Relaxed surfaces of LaAlGa (P3m1)

Miller indices refer to the conventional cell with roughly a = 4.4 Å, c = 22.5 Å. A slab's termination, or an adsorbate's site, needn't be the most stable one. Unless it was free, the lattice is the bulk crystal's, which may come from another functional.

A (0001) slab (5 Al, 5 Ga and 5 La atoms), relaxed in r2SCAN with the first 9 atoms held:
15
Lattice="4.3749 0 0 -2.1875 3.7888 0 0 0 35.8931" pbc="T T F"
Al 2.187 1.263 12.329
Al 0 2.526 12.308
La 0 0 14.59
Ga 2.187 1.263 16.761
Ga 0 2.526 16.872
La 0 0 19.035
Ga 2.187 1.263 21.286
Al 0 2.526 21.276
La 0 0 23.531
Ga 2.187 1.263 8.159
Ga 0 2.526 8.156
La 0 0 10.013
Al 0 2.526 25.796
Al 2.187 1.263 25.87
La 0 0 27.869

A (01-15) slab (20 Al, 20 Ga and 20 La atoms), relaxed in r2SCAN with the first 30 atoms held:
60
Lattice="4.3749 0 0 -2.1875 29.3937 0 0 0 25.3678" pbc="T T F"
Ga 0 17.052 10.717
Ga 0 5.252 10.752
Al 2.187 11.12 10.761
Al 2.187 22.861 10.775
Al 0 28.749 10.768
La 2.187 2.735 11.223
La 2.187 14.493 11.222
La 0 8.579 11.252
La 0 20.334 11.254
La 2.187 26.214 11.253
Al 0 0.2 11.707
Ga 2.187 6.061 11.722
Al 0 11.95 11.714
Ga 0 23.683 11.735
Ga 2.187 17.781 11.754
Ga 2.187 7.694 13.649
Ga 2.187 19.494 13.614
Al 0 1.797 13.665
Al 0 13.562 13.658
Al 0 25.303 13.672
La 0 5.176 14.12
La 2.187 11.021 14.149
La 0 16.935 14.119
La 2.187 22.775 14.151
La 0 28.656 14.15
Al 2.187 2.642 14.604
Ga 0 8.503 14.619
Al 2.187 14.392 14.61
Ga 2.187 26.125 14.632
Ga 0 20.223 14.651
Al 0 8.372 7.985
Al 0 20.165 8.035
Al 2.187 25.999 7.999
Ga 2.187 2.512 8.073
Ga 2.187 14.286 8.06
La 0 0.264 8.343
La 0 12.031 8.343
La 2.187 6.038 8.393
La 2.187 17.82 8.398
La 0 23.679 8.383
Al 2.187 9.415 8.802
Al 0 27.056 8.796
Ga 0 3.528 8.863
Ga 0 15.286 8.864
Ga 2.187 21.137 8.877
Ga 0 10.231 16.507
Ga 0 21.999 16.494
Al 2.187 4.351 16.562
Al 2.187 16.1 16.573
Al 2.187 27.815 16.576
La 0 1.75 17.041
La 2.187 7.725 16.981
La 0 13.493 17.03
La 2.187 19.476 16.983
La 0 25.238 17.021
Ga 2.187 11.249 17.298
Ga 2.187 22.987 17.32
Ga 0 28.887 17.292
Al 0 5.394 17.386
Al 0 17.151 17.386

A (1 1 -2 10) slab (35 Al, 35 Ga and 35 La atoms), relaxed in r2SCAN with the first 45 atoms held:
105
Lattice="7.5776 0 0 0 31.3626 0 0 0 25.1224" pbc="T T F"
Al 1.263 2.046 10.999
Al 6.315 2.031 10.984
La 0 5.192 11.008
Ga 1.263 8.274 10.955
Ga 6.315 8.353 11.032
La 0 11.429 10.973
Ga 1.263 14.568 10.976
Al 6.315 14.56 10.969
La 0 17.702 10.975
Al 6.315 20.841 10.977
Al 1.263 20.871 11.006
La 0 24.008 11.007
Ga 1.263 27.126 10.989
Ga 6.315 27.131 10.994
La 0 30.249 10.976
Ga 5.052 6.748 12.523
La 3.789 9.903 12.541
Al 2.526 13.035 12.537
Ga 5.052 13.042 12.544
La 3.789 16.177 12.542
Al 2.526 19.316 12.545
La 3.789 28.723 12.543
Al 2.526 0.505 12.552
Al 5.052 0.52 12.566
La 3.789 3.666 12.576
Ga 2.526 6.827 12.6
Al 5.052 19.345 12.573
La 3.789 22.483 12.575
Ga 2.526 25.605 12.561
Ga 5.052 25.601 12.557
La 0 2.14 14.143
Ga 1.263 5.222 14.09
La 0 8.377 14.108
Ga 1.263 11.516 14.111
Al 6.315 11.509 14.104
La 0 14.651 14.11
Al 1.263 17.819 14.141
Al 6.315 17.79 14.112
La 0 20.957 14.142
Ga 1.263 24.075 14.124
Ga 6.315 24.08 14.129
La 0 27.197 14.111
Al 6.315 30.342 14.119
Al 1.263 30.357 14.134
Ga 6.315 5.301 14.167
La 0.001 1.959 7.904
La 7.568 14.484 7.924
La 0.009 20.803 7.9
Al 1.262 5.383 7.954
Al 6.322 5.374 7.953
La 7.577 8.357 7.966
Al 6.334 17.816 7.978
Al 1.262 24.205 7.957
Al 6.321 24.201 7.959
La 0 27.178 7.967
Ga 1.244 11.612 8.059
Ga 6.333 11.622 8.079
Ga 1.242 17.905 8.057
Ga 1.243 30.447 8.073
Ga 6.332 30.447 8.072
La 3.787 0.379 9.349
La 3.791 12.911 9.349
Al 2.507 3.616 9.388
Al 5.069 3.625 9.399
La 3.79 6.729 9.425
Ga 5.05 9.864 9.436
Al 2.528 16.124 9.4
Ga 5.061 16.13 9.43
La 3.78 19.209 9.361
Al 2.508 22.444 9.396
Al 5.069 22.443 9.395
La 3.79 25.551 9.427
Ga 2.522 9.908 9.487
Ga 2.525 28.713 9.47
Ga 5.053 28.71 9.463
Ga 5.055 3.68 15.649
Ga 5.064 9.934 15.647
Ga 5.053 22.493 15.649
Ga 2.527 3.702 15.674
La 3.777 6.866 15.712
Al 2.529 9.938 15.672
La 3.792 13.113 15.697
Al 2.508 16.209 15.71
Al 5.069 16.227 15.732
Ga 2.525 22.5 15.658
La 3.789 25.662 15.693
Al 2.509 28.771 15.726
Al 5.069 28.773 15.73
La 3.79 0.659 15.771
La 3.791 19.463 15.77
Ga 1.247 1.954 17.049
Ga 1.236 8.174 17.02
Ga 1.246 20.757 17.044
Ga 6.335 20.76 17.045
Ga 6.339 1.961 17.054
La 0.011 5.275 17.139
Al 6.325 8.242 17.102
La 7.569 11.485 17.177
Al 1.263 14.462 17.171
Al 6.323 14.454 17.152
La 0 17.885 17.212
La 0.001 24.033 17.151
Al 1.259 27.01 17.164
Al 6.32 27.01 17.165
La 0.001 30.443 17.213
